Relaxed surfaces of Co2SeSbTe2 (P21/c)

Miller indices refer to the conventional cell with roughly a = 12.9 Å, b = 6.2 Å, c = 6.4 Å, beta = 107.0°. A slab's termination, or an adsorbate's site, needn't be the most stable one. Unless it was free, the lattice is the bulk crystal's, which may come from another functional.

A (100) slab (8 Co, 4 Sb, 4 Se and 8 Te atoms, net moment 3.1 μB), relaxed in RPBE:
24
Lattice="6.2184 0 0 0 6.5114 0 0 0 24.9705" pbc="T T F"
Te 4.019 0.396 7.175
Te 5.309 3.652 7.175
Co 3.168 2.627 8.053
Co 6.159 5.882 8.053
Te 0.859 1.717 8.555
Te 2.25 4.972 8.555
Sb 3.97 2.569 10.419
Sb 5.357 5.824 10.419
Co 0.055 1.643 11.067
Co 3.054 4.898 11.067
Se 2.3 0.712 11.641
Se 0.809 3.967 11.641
Se 5.409 1.582 13.33
Se 3.918 4.838 13.33
Co 3.164 0.651 13.903
Co 6.163 3.907 13.903
Sb 2.248 2.981 14.552
Sb 0.861 6.236 14.552
Te 3.968 0.577 16.415
Te 5.359 3.833 16.415
Co 3.05 2.923 16.918
Co 0.059 6.179 16.918
Te 0.91 1.898 17.796
Te 2.199 5.153 17.796

A (100) slab with CO2H added as an adsorbate (1 C, 8 Co, 1 H, 2 O, 4 Sb, 4 Se and 8 Te atoms, net moment 1.9 μB), relaxed in RPBE with the first 12 atoms held:
28
Lattice="6.2184 0 0 0 6.5114 0 0 0 24.9705" pbc="T T F"
Te 4.019 0.397 5.925
Te 5.308 3.653 5.925
Co 3.168 2.627 6.803
Co 6.159 5.883 6.803
Te 0.859 1.718 7.305
Te 2.25 4.973 7.305
Sb 3.97 2.569 9.169
Sb 5.357 5.825 9.169
Co 0.055 1.643 9.817
Co 3.054 4.899 9.817
Se 2.3 0.712 10.391
Se 0.809 3.967 10.391
Se 5.4 1.598 12.069
Se 3.91 4.834 12.083
Co 3.163 0.671 12.649
Co 6.165 3.905 12.652
Sb 0.862 6.249 13.276
Sb 2.258 3.001 13.376
Te 3.922 0.602 15.126
Te 5.352 3.868 15.13
Co 0.027 6.213 15.611
Co 3.077 2.952 15.879
Te 0.816 1.945 16.494
Te 2.139 5.258 16.564
C 3.671 2.674 17.752
O 4.327 3.748 18.346
O 3.51 1.65 18.405
H 4.543 3.461 19.26

A (100) slab with CO2H added as an adsorbate (1 C, 8 Co, 1 H, 2 O, 4 Sb, 4 Se and 8 Te atoms, net moment 2 μB), relaxed in RPBE with the first 12 atoms held:
28
Lattice="6.2184 0 0 0 6.5114 0 0 0 24.9705" pbc="T T F"
Te 4.019 0.397 5.925
Te 5.308 3.653 5.925
Co 3.168 2.627 6.803
Co 6.159 5.883 6.803
Te 0.859 1.718 7.305
Te 2.25 4.973 7.305
Sb 3.97 2.569 9.169
Sb 5.357 5.825 9.169
Co 0.055 1.643 9.817
Co 3.054 4.899 9.817
Se 2.3 0.712 10.391
Se 0.809 3.967 10.391
Se 5.415 1.585 12.082
Se 3.925 4.859 12.065
Co 6.157 3.92 12.648
Co 3.163 0.663 12.652
Sb 2.247 3.003 13.285
Sb 0.855 6.247 13.381
Te 3.959 0.598 15.106
Te 5.393 3.851 15.121
Co 3.073 2.962 15.629
Co 0.075 6.188 15.806
Te 0.963 1.971 16.52
Te 2.291 5.19 16.568
O 5.487 6.086 17.688
O 0.721 4.612 18.661
C 5.937 5.362 18.653
H 5.332 5.434 19.584
